Relaxed surfaces of Sr4As3 (Pbam)

Miller indices refer to the conventional cell with roughly a = 12.2 Å, b = 12.8 Å, c = 11.0 Å. A slab's termination, or an adsorbate's site, needn't be the most stable one. Unless it was free, the lattice is the bulk crystal's, which may come from another functional.

A (011) slab (24 As and 32 Sr atoms), relaxed in r2SCAN+rVV10 with the first 24 atoms held:
56
Lattice="12.1581 0 0 0 16.8163 0 0 0 23.6203" pbc="T T F"
As 8.059 11.137 10.205
Sr 2.748 15.277 10.38
As 10.178 2.502 10.47
As 5.623 7.005 10.497
Sr 3.958 4.2 10.657
As 10.507 7.216 10.677
As 0 13.694 10.698
Sr 1.509 7.411 10.845
As 7.77 15.899 10.914
Sr 6.079 13.208 11.264
Sr 10.913 16.524 11.45
Sr 8.2 5.491 11.765
Sr 2.121 11.58 11.856
Sr 4.834 0.546 12.17
Sr 0 3.863 12.356
As 1.691 1.171 12.706
Sr 7.588 9.66 12.775
As 6.079 3.377 12.922
As 4.428 9.855 12.943
Sr 10.037 12.87 12.963
As 11.702 10.065 13.124
Sr 8.827 1.793 13.24
As 4.099 14.569 13.151
As 1.98 5.934 13.416
Sr 3.632 6.775 7.965
Sr 1.609 12.561 7.989
Sr 5.788 15.704 8.333
As 0.009 15.259 8.731
Sr 10.762 4.911 8.777
As 6.573 5.365 8.834
As 1.911 9.663 8.866
As 4.324 13.155 8.867
As 1.568 4.857 9.004
Sr 8.092 8.152 9.082
As 4.26 1.204 9.241
Sr 9.397 13.85 9.227
Sr 1.215 1.778 9.343
Sr 7.228 2.214 9.721
Sr 4.819 10.172 9.766
Sr 11.142 10.18 10.12
Sr 5.062 6.89 13.5
Sr 10.898 6.898 13.855
Sr 1.149 14.856 13.9
Sr 7.294 15.293 14.277
Sr 3.318 3.221 14.393
As 10.34 15.867 14.38
Sr 2.013 8.918 14.538
As 7.647 12.214 14.616
As 10.403 3.915 14.754
As 7.99 7.408 14.754
As 0.494 11.706 14.786
Sr 4.682 12.16 14.843
As 6.089 1.812 14.889
Sr 11.867 1.367 15.287
Sr 7.688 4.51 15.631
Sr 9.712 10.295 15.655

A (011) slab with H added as an adsorbate (24 As, 1 H and 32 Sr atoms, net moment 0.7 μB), relaxed in r2SCAN+rVV10 with the first 31 atoms held:
57
Lattice="12.1581 0 0 0 16.8163 0 0 0 23.6203" pbc="T T F"
Sr 3.632 6.775 6.715
Sr 1.609 12.561 6.739
Sr 5.788 15.704 7.083
Sr 10.762 4.911 7.527
As 0.009 15.259 7.481
As 6.573 5.365 7.584
As 1.911 9.663 7.616
As 4.324 13.155 7.617
As 1.568 4.857 7.754
Sr 8.092 8.152 7.832
As 4.26 1.204 7.991
Sr 9.397 13.85 7.977
Sr 1.215 1.778 8.093
Sr 7.228 2.214 8.471
Sr 4.819 10.172 8.516
Sr 11.142 10.18 8.87
As 8.059 11.137 8.955
Sr 2.748 15.277 9.13
As 10.178 2.502 9.22
As 5.623 7.005 9.247
Sr 3.958 4.2 9.407
As 10.507 7.216 9.427
As 0 13.694 9.448
Sr 1.509 7.411 9.595
As 7.77 15.899 9.664
Sr 6.079 13.208 10.014
Sr 10.913 16.524 10.2
Sr 8.2 5.491 10.515
Sr 2.121 11.58 10.606
Sr 4.834 0.546 10.92
Sr 0 3.863 11.106
As 1.608 1.153 11.479
As 4.286 9.738 11.611
Sr 7.523 9.65 11.552
As 6.034 3.446 11.671
As 11.696 10.026 11.823
Sr 10.151 12.911 11.833
Sr 8.672 1.661 11.941
As 4.097 14.442 11.965
Sr 5.012 6.862 12.262
As 2.077 5.904 12.384
Sr 1.17 14.863 12.677
Sr 10.973 6.878 12.862
Sr 7.236 15.161 13.097
As 10.293 15.858 13.14
Sr 3.281 3.181 13.181
As 10.256 3.879 13.407
As 7.939 7.296 13.427
As 0.515 11.741 13.421
As 7.693 12.119 13.414
Sr 1.784 8.852 13.532
As 6.025 1.804 13.605
Sr 4.684 11.981 13.578
Sr 11.765 1.392 14.027
Sr 7.579 4.443 14.386
Sr 10.009 10.12 14.441
H 11.756 8.353 14.682

A (011) slab with H added as an adsorbate (24 As, 1 H and 32 Sr atoms, net moment 0.6 μB), relaxed in r2SCAN+rVV10 with the first 31 atoms held:
57
Lattice="12.1581 0 0 0 16.8163 0 0 0 23.6203" pbc="T T F"
Sr 3.632 6.775 6.715
Sr 1.609 12.561 6.739
Sr 5.788 15.704 7.083
Sr 10.762 4.911 7.527
As 0.009 15.259 7.481
As 6.573 5.365 7.584
As 1.911 9.663 7.616
As 4.324 13.155 7.617
As 1.568 4.857 7.754
Sr 8.092 8.152 7.832
As 4.26 1.204 7.991
Sr 9.397 13.85 7.977
Sr 1.215 1.778 8.093
Sr 7.228 2.214 8.471
Sr 4.819 10.172 8.516
Sr 11.142 10.18 8.87
As 8.059 11.137 8.955
Sr 2.748 15.277 9.13
As 10.178 2.502 9.22
As 5.623 7.005 9.247
Sr 3.958 4.2 9.407
As 10.507 7.216 9.427
As 0 13.694 9.448
Sr 1.509 7.411 9.595
As 7.77 15.899 9.664
Sr 6.079 13.208 10.014
Sr 10.913 16.524 10.2
Sr 8.2 5.491 10.515
Sr 2.121 11.58 10.606
Sr 4.834 0.546 10.92
Sr 0 3.863 11.106
As 1.594 1.121 11.28
Sr 7.471 9.666 11.513
As 4.317 9.77 11.595
As 6.034 3.475 11.672
Sr 10.233 12.974 11.876
Sr 8.722 1.726 11.961
As 11.659 9.969 11.963
As 4.098 14.458 11.955
Sr 5.042 6.821 12.272
As 2.056 5.942 12.415
Sr 10.888 6.889 12.638
Sr 1.231 15.017 12.747
Sr 7.272 15.273 13.028
As 10.381 15.932 13.172
As 10.241 3.961 13.347
As 7.659 12.233 13.299
Sr 3.167 3.05 13.383
Sr 2.001 8.89 13.363
As 7.956 7.45 13.528
As 6.057 1.815 13.577
As 0.509 11.685 13.55
Sr 4.688 12.041 13.584
Sr 11.825 1.571 14.256
Sr 7.594 4.521 14.365
Sr 9.637 10.233 14.392
H 1.809 2.082 15.049

A (011) slab with H added as an adsorbate (24 As, 1 H and 32 Sr atoms, net moment 0.9 μB), relaxed in r2SCAN+rVV10 with the first 31 atoms held:
57
Lattice="12.1581 0 0 0 16.8163 0 0 0 23.6203" pbc="T T F"
Sr 3.632 6.775 6.715
Sr 1.609 12.561 6.739
Sr 5.788 15.704 7.083
Sr 10.762 4.911 7.527
As 0.009 15.259 7.481
As 6.573 5.365 7.584
As 1.911 9.663 7.616
As 4.324 13.155 7.617
As 1.568 4.857 7.754
Sr 8.092 8.152 7.832
As 4.26 1.204 7.991
Sr 9.397 13.85 7.977
Sr 1.215 1.778 8.093
Sr 7.228 2.214 8.471
Sr 4.819 10.172 8.516
Sr 11.142 10.18 8.87
As 8.059 11.137 8.955
Sr 2.748 15.277 9.13
As 10.178 2.502 9.22
As 5.623 7.005 9.247
Sr 3.958 4.2 9.407
As 10.507 7.216 9.427
As 0 13.694 9.448
Sr 1.509 7.411 9.595
As 7.77 15.899 9.664
Sr 6.079 13.208 10.014
Sr 10.913 16.524 10.2
Sr 8.2 5.491 10.515
Sr 2.121 11.58 10.606
Sr 4.834 0.546 10.92
Sr 0 3.863 11.106
As 1.62 1.209 11.399
Sr 7.579 9.688 11.53
As 4.367 9.773 11.629
As 5.998 3.507 11.709
Sr 8.677 1.718 11.911
Sr 10.218 13.044 11.85
As 11.658 9.999 11.975
As 4.084 14.44 11.951
Sr 4.98 6.8 12.23
As 2.015 5.985 12.449
Sr 10.977 6.941 12.615
Sr 1.25 15.109 12.815
Sr 7.272 15.259 13.06
As 10.322 15.964 13.168
Sr 3.206 3.118 13.308
As 10.126 4.063 13.293
Sr 2.025 8.94 13.394
As 7.702 12.192 13.371
As 0.521 11.729 13.548
As 6.018 1.782 13.578
As 7.964 7.355 13.646
Sr 4.707 12.063 13.599
H 6.886 8.454 13.802
Sr 11.72 1.588 14.138
Sr 7.493 4.366 14.441
Sr 9.876 10.474 14.495

A (011) slab with H added as an adsorbate (24 As, 1 H and 32 Sr atoms, net moment 1 μB), relaxed in r2SCAN+rVV10 with the first 31 atoms held:
57
Lattice="12.1581 0 0 0 16.8163 0 0 0 23.6203" pbc="T T F"
Sr 3.632 6.775 6.715
Sr 1.609 12.561 6.739
Sr 5.788 15.704 7.083
Sr 10.762 4.911 7.527
As 0.009 15.259 7.481
As 6.573 5.365 7.584
As 1.911 9.663 7.616
As 4.324 13.155 7.617
As 1.568 4.857 7.754
Sr 8.092 8.152 7.832
As 4.26 1.204 7.991
Sr 9.397 13.85 7.977
Sr 1.215 1.778 8.093
Sr 7.228 2.214 8.471
Sr 4.819 10.172 8.516
Sr 11.142 10.18 8.87
As 8.059 11.137 8.955
Sr 2.748 15.277 9.13
As 10.178 2.502 9.22
As 5.623 7.005 9.247
Sr 3.958 4.2 9.407
As 10.507 7.216 9.427
As 0 13.694 9.448
Sr 1.509 7.411 9.595
As 7.77 15.899 9.664
Sr 6.079 13.208 10.014
Sr 10.913 16.524 10.2
Sr 8.2 5.491 10.515
Sr 2.121 11.58 10.606
Sr 4.834 0.546 10.92
Sr 0 3.863 11.106
As 1.569 1.115 11.406
Sr 7.432 9.639 11.506
As 4.28 9.737 11.582
As 6.013 3.478 11.684
Sr 10.149 12.843 11.779
Sr 8.65 1.754 11.925
As 4.076 14.413 11.946
As 11.627 9.95 11.962
Sr 5.04 6.815 12.282
As 2.054 5.927 12.427
Sr 10.874 6.855 12.655
Sr 1.271 14.963 12.791
Sr 7.034 15.205 13.077
As 10.161 15.836 13.088
Sr 3.217 3.093 13.297
As 7.614 12.203 13.306
As 10.253 3.88 13.366
Sr 1.967 8.878 13.361
As 7.951 7.431 13.526
As 0.472 11.696 13.529
As 6.035 1.813 13.599
Sr 4.649 11.98 13.586
Sr 11.817 1.466 14.088
Sr 7.616 4.519 14.388
Sr 9.59 10.194 14.397
H 10.734 15.777 14.512

A (011) slab with H added as an adsorbate (24 As, 1 H and 32 Sr atoms), relaxed in r2SCAN+rVV10 with the first 31 atoms held:
57
Lattice="12.1581 0 0 0 16.8163 0 0 0 23.6203" pbc="T T F"
Sr 3.632 6.775 6.715
Sr 1.609 12.561 6.739
Sr 5.788 15.704 7.083
Sr 10.762 4.911 7.527
As 0.009 15.259 7.481
As 6.573 5.365 7.584
As 1.911 9.663 7.616
As 4.324 13.155 7.617
As 1.568 4.857 7.754
Sr 8.092 8.152 7.832
As 4.26 1.204 7.991
Sr 9.397 13.85 7.977
Sr 1.215 1.778 8.093
Sr 7.228 2.214 8.471
Sr 4.819 10.172 8.516
Sr 11.142 10.18 8.87
As 8.059 11.137 8.955
Sr 2.748 15.277 9.13
As 10.178 2.502 9.22
As 5.623 7.005 9.247
Sr 3.958 4.2 9.407
As 10.507 7.216 9.427
As 0 13.694 9.448
Sr 1.509 7.411 9.595
As 7.77 15.899 9.664
Sr 6.079 13.208 10.014
Sr 10.913 16.524 10.2
Sr 8.2 5.491 10.515
Sr 2.121 11.58 10.606
Sr 4.834 0.546 10.92
Sr 0 3.863 11.106
As 1.626 1.206 11.503
Sr 7.54 9.709 11.54
As 4.35 9.789 11.631
As 6.018 3.519 11.713
Sr 10.169 12.988 11.812
Sr 8.671 1.698 11.92
As 11.658 9.977 11.959
As 4.09 14.448 11.963
Sr 4.969 6.837 12.234
As 2.015 5.984 12.439
Sr 11.016 6.922 12.66
Sr 1.203 14.964 12.742
Sr 7.255 15.229 13.073
Sr 3.264 3.212 13.248
H 8.687 6.21 13.184
As 10.306 15.91 13.155
As 10.18 3.98 13.348
Sr 2.013 8.945 13.432
As 7.697 12.174 13.406
As 0.506 11.736 13.501
As 6.022 1.809 13.596
Sr 4.709 12.054 13.612
As 7.875 7.451 13.682
Sr 11.736 1.486 14.054
Sr 7.525 4.399 14.465
Sr 9.895 10.44 14.503

A (011) slab (24 As and 32 Sr atoms), relaxed in r2SCAN+rVV10 with the first 31 atoms held:
56
Lattice="12.1581 0 0 0 16.8163 0 0 0 23.6203" pbc="T T F"
Sr 3.632 6.775 6.715
Sr 1.609 12.561 6.739
Sr 5.788 15.704 7.083
Sr 10.762 4.911 7.527
As 0.009 15.259 7.481
As 6.573 5.365 7.584
As 1.911 9.663 7.616
As 4.324 13.155 7.617
As 1.568 4.857 7.754
Sr 8.092 8.152 7.832
As 4.26 1.204 7.991
Sr 9.397 13.85 7.977
Sr 1.215 1.778 8.093
Sr 7.228 2.214 8.471
Sr 4.819 10.172 8.516
Sr 11.142 10.18 8.87
As 8.059 11.137 8.955
Sr 2.748 15.277 9.13
As 10.178 2.502 9.22
As 5.623 7.005 9.247
Sr 3.958 4.2 9.407
As 10.507 7.216 9.427
As 0 13.694 9.448
Sr 1.509 7.411 9.595
As 7.77 15.899 9.664
Sr 6.079 13.208 10.014
Sr 10.913 16.524 10.2
Sr 8.2 5.491 10.515
Sr 2.121 11.58 10.606
Sr 4.834 0.546 10.92
Sr 0 3.863 11.106
As 1.633 1.175 11.486
Sr 7.462 9.662 11.512
As 4.3 9.762 11.583
As 6.037 3.49 11.682
Sr 10.161 12.93 11.842
Sr 8.686 1.703 11.954
As 11.64 9.94 11.953
As 4.066 14.439 11.951
Sr 5.069 6.855 12.28
As 2.069 5.96 12.428
Sr 10.878 6.867 12.635
Sr 1.162 14.867 12.7
Sr 7.249 15.225 13.055
As 10.305 15.861 13.142
Sr 3.291 3.209 13.183
As 7.633 12.194 13.329
As 10.29 3.885 13.397
Sr 1.99 8.899 13.354
As 7.969 7.436 13.527
As 0.473 11.672 13.528
As 6.039 1.843 13.615
Sr 4.673 12.028 13.578
Sr 11.785 1.398 14.025
Sr 7.645 4.525 14.375
Sr 9.619 10.202 14.393

A (011) slab (24 As and 32 Sr atoms), relaxed in HSE06+D4 with the first 31 atoms held:
56
Lattice="12.1581 0 0 0 16.8163 0 0 0 23.6203" pbc="T T F"
Sr 3.632 6.775 6.715
Sr 1.609 12.561 6.739
Sr 5.788 15.704 7.083
Sr 10.762 4.911 7.527
As 0.009 15.259 7.481
As 6.573 5.365 7.584
As 1.911 9.663 7.616
As 4.324 13.155 7.617
As 1.568 4.857 7.754
Sr 8.092 8.152 7.832
As 4.26 1.204 7.991
Sr 9.397 13.85 7.977
Sr 1.215 1.778 8.093
Sr 7.228 2.214 8.471
Sr 4.819 10.172 8.516
Sr 11.142 10.18 8.87
As 8.059 11.137 8.955
Sr 2.748 15.277 9.13
As 10.178 2.502 9.22
As 5.623 7.005 9.247
Sr 3.958 4.2 9.407
As 10.507 7.216 9.427
As 0 13.694 9.448
Sr 1.509 7.411 9.595
As 7.77 15.899 9.664
Sr 6.079 13.208 10.014
Sr 10.913 16.524 10.2
Sr 8.2 5.491 10.515
Sr 2.121 11.58 10.606
Sr 4.834 0.546 10.92
Sr 0 3.863 11.106
As 1.636 1.175 11.477
Sr 7.461 9.649 11.49
As 4.301 9.756 11.572
As 6.039 3.493 11.661
Sr 10.157 12.929 11.812
Sr 8.688 1.711 11.939
As 11.636 9.936 11.933
As 4.059 14.438 11.942
Sr 5.062 6.854 12.269
As 2.07 5.955 12.417
Sr 10.878 6.868 12.632
Sr 1.157 14.862 12.68
Sr 7.262 15.221 13.018
As 10.307 15.857 13.13
Sr 3.293 3.211 13.159
Sr 1.984 8.903 13.325
As 7.631 12.192 13.287
As 10.292 3.887 13.394
As 7.962 7.428 13.502
As 0.46 11.661 13.508
Sr 4.684 12.024 13.546
As 6.04 1.86 13.591
Sr 11.783 1.394 13.994
Sr 7.643 4.526 14.351
Sr 9.63 10.221 14.354

A (011) slab with H added as an adsorbate (24 As, 1 H and 32 Sr atoms, net moment 1 μB), relaxed in HSE06+D4 with the first 31 atoms held:
57
Lattice="12.1581 0 0 0 16.8163 0 0 0 23.6203" pbc="T T F"
Sr 3.632 6.775 6.715
Sr 1.609 12.561 6.739
Sr 5.788 15.704 7.083
Sr 10.762 4.911 7.527
As 0.009 15.259 7.481
As 6.573 5.365 7.584
As 1.911 9.663 7.616
As 4.324 13.155 7.617
As 1.568 4.857 7.754
Sr 8.092 8.152 7.832
As 4.26 1.204 7.991
Sr 9.397 13.85 7.977
Sr 1.215 1.778 8.093
Sr 7.228 2.214 8.471
Sr 4.819 10.172 8.516
Sr 11.142 10.18 8.87
As 8.059 11.137 8.955
Sr 2.748 15.277 9.13
As 10.178 2.502 9.22
As 5.623 7.005 9.247
Sr 3.958 4.2 9.407
As 10.507 7.216 9.427
As 0 13.694 9.448
Sr 1.509 7.411 9.595
As 7.77 15.899 9.664
Sr 6.079 13.208 10.014
Sr 10.913 16.524 10.2
Sr 8.2 5.491 10.515
Sr 2.121 11.58 10.606
Sr 4.834 0.546 10.92
Sr 0 3.863 11.106
As 1.59 1.185 11.519
Sr 7.584 9.653 11.541
As 4.321 9.742 11.626
As 6.005 3.451 11.677
As 11.704 10.058 11.824
Sr 10.16 12.938 11.804
Sr 8.632 1.677 11.887
As 4.092 14.447 11.969
Sr 4.982 6.849 12.218
As 2.061 5.914 12.405
Sr 1.182 14.918 12.733
Sr 11.03 6.973 12.791
Sr 7.261 15.156 13.075
Sr 3.271 3.185 13.172
As 10.291 15.922 13.154
As 10.109 4.04 13.308
As 7.954 7.209 13.443
As 0.527 11.774 13.413
As 7.756 12.106 13.429
Sr 1.823 8.897 13.524
As 5.999 1.773 13.589
Sr 4.773 11.999 13.554
Sr 11.671 1.516 13.982
Sr 7.458 4.362 14.414
Sr 10.107 10.249 14.477
H 11.734 8.4 14.687

A (011) slab (48 As and 64 Sr atoms), relaxed in r2SCAN+rVV10:
112
Lattice="12.1581 0 0 0 16.8163 0 0 0 31.9314" pbc="T T F"
Sr 3.494 6.802 7.993
Sr 1.612 12.503 8.024
Sr 5.647 15.407 8.493
As 1.897 9.542 8.73
As 12.14 15.19 8.69
Sr 10.772 5.048 8.792
As 6.562 5.292 8.798
Sr 8.061 8.092 8.945
Sr 9.361 13.762 9.14
As 4.278 1.093 9.198
As 1.544 4.821 9.165
Sr 1.266 1.766 9.261
As 4.101 13.075 9.391
Sr 7.262 2.024 9.602
Sr 4.811 10.117 9.722
As 8.128 11.04 9.84
Sr 11.168 10.184 10.067
As 5.578 7.026 10.393
As 10.08 2.694 10.491
Sr 4.125 4.029 10.493
As 12.076 13.546 10.618
Sr 2.528 15.397 10.585
As 10.351 7.291 10.784
Sr 1.42 7.483 10.939
As 7.703 15.746 10.856
Sr 10.811 16.55 11.228
Sr 8.162 5.366 11.649
Sr 6.155 12.968 11.603
Sr 2.224 11.711 11.83
Sr 4.873 0.493 12.175
Sr 0.155 3.886 12.208
As 1.692 1.152 12.589
Sr 7.732 9.57 12.626
As 6.112 3.326 12.901
As 4.501 9.879 12.873
Sr 10.159 12.909 12.987
As 11.751 10.017 13.106
Sr 8.92 1.877 13.3
As 4.119 14.603 13.324
As 1.979 5.997 13.482
Sr 4.95 6.823 13.5
Sr 10.988 6.985 13.86
Sr 1.179 14.822 14.107
Sr 7.254 15.154 14.252
As 10.238 15.987 14.262
Sr 3.358 3.317 14.484
As 0.534 11.798 14.623
As 8.079 7.389 14.666
As 7.723 12.053 14.668
Sr 2.155 8.999 14.759
As 6.112 1.71 14.853
Sr 4.552 12.187 15.036
As 10.528 3.941 15.1
Sr 0.031 1.28 15.345
Sr 7.337 4.576 15.575
Sr 10.06 10.325 15.846
Sr 3.981 16.428 16.086
Sr 1.257 5.361 16.356
Sr 6.11 8.656 16.586
As 4.449 5.995 16.831
Sr 10.631 14.565 16.895
As 0.033 8.226 17.078
Sr 8.234 0.937 17.172
As 1.999 2.547 17.265
As 1.644 14.7 17.263
As 6.613 14.955 17.309
Sr 9.437 6.619 17.447
As 4.159 10.765 17.669
Sr 1.175 11.599 17.679
Sr 7.258 11.93 17.824
Sr 4.909 2.951 18.072
Sr 11.029 3.114 18.432
As 8.059 3.94 18.449
Sr 2.841 8.059 18.631
As 10.198 12.15 18.607
As 5.672 16.736 18.825
Sr 4.08 13.844 18.944
As 0.033 6.61 19.031
As 10.58 0.057 19.058
Sr 1.653 0.366 19.306
As 7.771 8.785 19.342
Sr 6.234 6.051 19.724
Sr 10.952 9.443 19.756
Sr 8.303 15.042 20.102
Sr 2.083 4.571 20.282
Sr 0.075 13.785 20.328
Sr 4.732 10.203 20.703
Sr 7.499 2.453 20.993
As 4.272 2.645 21.147
As 1.624 11.007 21.076
Sr 8.607 11.356 21.346
As 5.997 13.206 21.313
Sr 10.204 5.908 21.439
As 4.001 7.242 21.441
As 11.657 2.911 21.538
Sr 5.089 16.568 21.865
As 2.049 15.712 22.091
Sr 10.891 16.636 22.209
Sr 1.183 7.913 22.329
As 10.18 13.678 22.54
Sr 7.345 8.17 22.67
As 10.357 8.844 22.734
As 7.623 5.116 22.766
Sr 3.282 12.991 22.791
Sr 1.982 1.844 22.986
As 0.483 4.644 23.134
Sr 4.693 4.889 23.139
As 7.976 0.394 23.202
As 6.061 11.563 23.242
Sr 11.726 11.346 23.438
Sr 9.573 3.134 23.938
Sr 7.691 14.25 23.907

A (212) slab (72 As and 96 Sr atoms), relaxed in r2SCAN+rVV10 with the first 62 atoms held:
168
Lattice="16.3644 0 0 7.3313 26.7859 0 0 0 27.2061" pbc="T T F"
Sr 14.712 0.073 11.642
Sr 15.202 20.183 11.577
Sr 9.958 0.84 11.658
Sr 8.108 6.372 11.672
Sr 3.354 7.139 11.688
Sr 10.196 13.815 11.753
Sr 9.818 17.801 11.95
Sr 18.001 13.339 12.041
Sr 19.956 20.818 12.008
Sr 1.972 1.672 12.108
Sr 11.577 21.757 12.122
Sr 6.153 0.294 12.152
Sr 10.385 10.14 12.174
Sr 18.84 24.583 12.153
As 13.038 18.024 12.312
As 8.181 3.319 12.566
As 21.733 23.365 12.702
Sr 8.454 24.253 12.717
As 17.694 18.977 12.904
As 11.472 24.795 12.991
Sr 5.095 4.051 13.068
As 7.777 11.757 13.076
Sr 19.529 16.543 13.094
As 2.077 4.653 13.158
As 13.795 5.506 13.151
As 5.773 18.383 13.294
Sr 14.335 8.866 13.371
As 5.846 7.354 13.468
As 17.554 8.474 13.538
Sr 6.992 15.375 13.487
As 16.119 25.487 13.491
Sr 11.074 3.994 13.719
As 16.876 10.895 13.669
As 12.22 12.015 13.738
As 9.278 20.668 13.715
Sr 3.731 10.503 13.835
As 12.293 0.985 13.912
As 15.989 14.716 14.048
Sr 14.901 2.826 14.112
As 10.289 7.612 14.13
As 4.271 13.863 14.055
Sr 12.971 15.318 14.138
As 13.925 21.359 14.215
As 0.372 0.391 14.302
Sr 16.943 21.902 14.489
As 20.029 22.79 14.504
As 9.885 16.05 14.64
As 5.028 1.345 14.894
Sr 7.682 9.229 15.032
Sr 16.094 17.697 15.098
Sr 11.913 19.074 15.054
Sr 6.558 21.572 15.053
Sr 13.82 24.398 15.084
Sr 16.43 6.03 15.165
Sr 21.806 25.337 15.198
Sr 8.248 1.568 15.257
Sr 7.87 5.554 15.453
Sr 14.712 12.23 15.518
Sr 9.958 12.997 15.534
Sr 8.108 18.529 15.549
Sr 19.718 19.296 15.564
Sr 10.196 25.971 15.63
Sr 10.222 21.44 8.049
Sr 15.585 21.08 8.07
As 12.188 5.719 8.165
Sr 14.826 7.136 8.192
Sr 9.2 6.15 8.273
Sr 4.067 8.328 8.269
Sr 1.223 1.095 8.435
Sr 11.728 9.837 8.407
Sr 14.058 14.868 8.402
Sr 19.035 13.174 8.477
Sr 17.402 25.05 8.517
As 5.217 11.226 8.731
Sr 9.96 15.838 8.661
As 15.506 18.131 8.719
As 11.362 12.919 8.907
As 17.767 7.109 9.065
Sr 8.345 11.995 9.13
As 9.394 18.845 9.163
As 21.196 20.309 9.287
As 12.966 21.922 9.346
Sr 2.965 4.426 9.399
Sr 12.585 18.738 9.353
Sr 6.911 2.854 9.529
Sr 12.872 2.962 9.546
As 16.214 13.121 9.5
Sr 18.476 18.516 9.549
Sr 21.699 23.52 9.465
As 5.735 5.943 9.55
As 14.995 26.511 9.601
As 9.205 8.824 9.703
As 19.708 26.38 9.733
As 4.037 1.563 9.789
As 8.603 23.115 9.83
Sr 11.175 25.106 9.887
As 7.909 25.458 9.928
Sr 5.875 17.383 9.981
As 19.575 15.596 10.209
As 17.4 22.333 10.248
As 15.937 2.678 10.272
As 13.869 9.148 10.376
As 7.781 15.03 10.43
Sr 16.932 9.858 10.527
As 3.619 10.657 10.595
As 9.859 4.015 10.676
As 12.432 15.935 10.951
Sr 11.888 6.772 11.082
Sr 6.493 9.452 11.124
Sr 13.837 12.25 11.152
Sr 5.389 13.261 11.22
Sr 7.371 20.577 11.193
Sr 14.794 23.843 11.181
Sr 16.151 5.565 11.325
Sr 15.759 16.353 11.32
Sr 2.307 3.016 15.887
Sr 18.279 13.804 15.881
Sr 12.677 6.108 15.986
Sr 10.603 22.311 16.025
Sr 18.026 25.578 16.013
Sr 4.229 7.119 16.054
Sr 11.573 9.917 16.082
Sr 6.178 12.597 16.124
As 5.634 3.434 16.255
As 8.207 15.354 16.53
As 14.447 8.712 16.611
Sr 17.499 9.511 16.679
As 10.285 4.339 16.777
As 4.197 10.22 16.83
As 18.494 16.691 16.934
As 14.856 3.773 16.997
As 7.998 23.822 16.958
Sr 12.191 1.986 17.225
As 17.489 20.696 17.278
Sr 14.223 21.049 17.319
As 14.029 17.806 17.417
As 16.795 23.04 17.376
As 8.861 10.545 17.503
As 5.689 19.775 17.473
As 10.402 19.644 17.605
Sr 15.955 0.853 17.657
As 1.852 6.248 17.706
As 12.331 13.426 17.656
Sr 5.194 16.407 17.66
Sr 11.155 16.515 17.677
Sr 20.063 22.635 17.741
Sr 15.101 14.943 17.807
Sr 5.481 0.631 17.853
As 12.431 24.233 17.86
As 20.566 25.846 17.919
As 8.672 0.524 18.043
Sr 9.721 7.374 18.076
As 16.664 12.259 18.141
As 6.704 6.45 18.299
As 2.56 1.238 18.487
Sr 8.106 3.531 18.545
As 12.849 8.143 18.475
Sr 15.395 6.195 18.729
Sr 7.996 21.105 18.689
Sr 4.008 4.501 18.804
Sr 6.338 9.532 18.799
Sr 16.843 18.273 18.771
Sr 13.999 11.04 18.937
Sr 8.866 13.219 18.933
Sr 19.604 12.233 19.014
As 5.878 13.65 19.041
Sr 9.812 25.075 19.136
Sr 15.175 24.715 19.157

A (100) slab (24 As and 32 Sr atoms), relaxed in r2SCAN+rVV10:
56
Lattice="10.9532 0 0 0 12.7599 0 0 0 28.1421" pbc="T T F"
Sr 0 0.782 7.836
As 2.512 2.469 9.001
As 8.441 2.469 9.001
Sr 3.4 5.357 9.128
Sr 7.554 5.357 9.128
Sr 5.477 1.464 9.426
As 0 10.991 9.468
As 5.477 11.256 9.489
Sr 3.018 9.542 9.773
Sr 7.936 9.542 9.773
Sr 0 3.625 10.216
As 5.477 7.534 10.357
Sr 2.109 0.034 10.984
Sr 8.845 0.034 10.984
As 1.26 6.379 11.051
As 9.693 6.379 11.051
As 5.477 5.202 11.422
Sr 0 9.05 12.127
Sr 3.067 3.366 12.293
Sr 7.886 3.366 12.293
Sr 5.477 11.098 12.54
As 5.477 1.456 12.724
As 0 1.816 12.769
As 2.574 10.467 12.934
As 8.379 10.467 12.934
Sr 3.53 7.29 13.054
Sr 7.423 7.29 13.054
Sr 0 5.418 13.855
Sr 0 11.798 14.287
Sr 3.53 0.91 15.088
Sr 7.423 0.91 15.088
As 2.574 4.087 15.209
As 8.379 4.087 15.209
As 5.477 7.836 15.418
As 0 8.196 15.373
Sr 5.477 4.719 15.602
Sr 3.067 9.746 15.849
Sr 7.886 9.746 15.849
Sr 0 2.67 16.015
As 5.477 11.582 16.72
As 1.26 -0.001 17.092
As 9.693 -0.001 17.092
Sr 2.109 6.414 17.158
Sr 8.845 6.414 17.158
As 5.477 1.154 17.786
Sr 0 10.005 17.926
Sr 3.018 3.162 18.369
Sr 7.936 3.162 18.369
As 0 4.611 18.675
As 5.477 4.876 18.653
Sr 5.477 7.844 18.716
Sr 3.4 11.737 19.015
Sr 7.554 11.737 19.015
As 2.512 8.849 19.141
As 8.441 8.849 19.141
Sr 0 7.162 20.306
